Relaxed point defects in Zr5Sn3In12 (I4/m)

Each is one defect in a periodic cell, named by the atoms that it adds and removes. Nearby atoms may have rearranged, and its site needn't be the most stable one. Unless it was free, the lattice is the bulk crystal's, which may come from another functional.

One interstitial H atom (HIn24Sn6Zr10), relaxed in r2SCAN with the lattice free:
41
Lattice="-9.5933 0 0 0 -9.5933 0 0 0 9.782" pbc="T T T"
Zr -5.717 -7.665 0.025
Zr -1.934 -5.704 0.025
Zr -7.679 -3.883 0.025
Zr -3.896 -1.921 0.025
Sn -4.806 -9.59 2.441
In -7.698 -8.657 2.423
In -0.943 -7.684 2.423
In -3.779 -6.766 2.438
In -6.78 -5.821 2.438
Sn -0.01 -4.793 2.441
In -2.833 -3.765 2.438
In -5.834 -2.82 2.438
In -8.67 -1.902 2.423
In -1.915 -0.929 2.423
H -4.806 -4.793 2.994
Sn -0.01 -9.59 4.889
Zr -2.906 -8.676 4.892
In -5.798 -7.633 4.874
Zr -8.689 -6.694 4.892
In -1.967 -5.784 4.874
Zr -4.806 -4.793 4.91
In -7.646 -3.802 4.874
Zr -0.924 -2.893 4.892
In -3.815 -1.953 4.874
Zr -6.707 -0.911 4.892
Sn -4.806 -9.59 7.333
In -7.7 -8.61 7.346
In -0.989 -7.687 7.346
In -3.829 -6.7 7.319
In -6.713 -5.77 7.319
Sn -0.01 -4.793 7.333
In -2.9 -3.816 7.319
In -5.784 -2.887 7.319
In -8.623 -1.9 7.346
In -1.913 -0.976 7.346
In -2.845 -8.617 9.742
In -8.63 -6.754 9.742
In -0.983 -2.832 9.742
In -6.767 -0.97 9.742
Zr -0.01 -9.59 9.777
Sn -4.806 -4.793 9.781
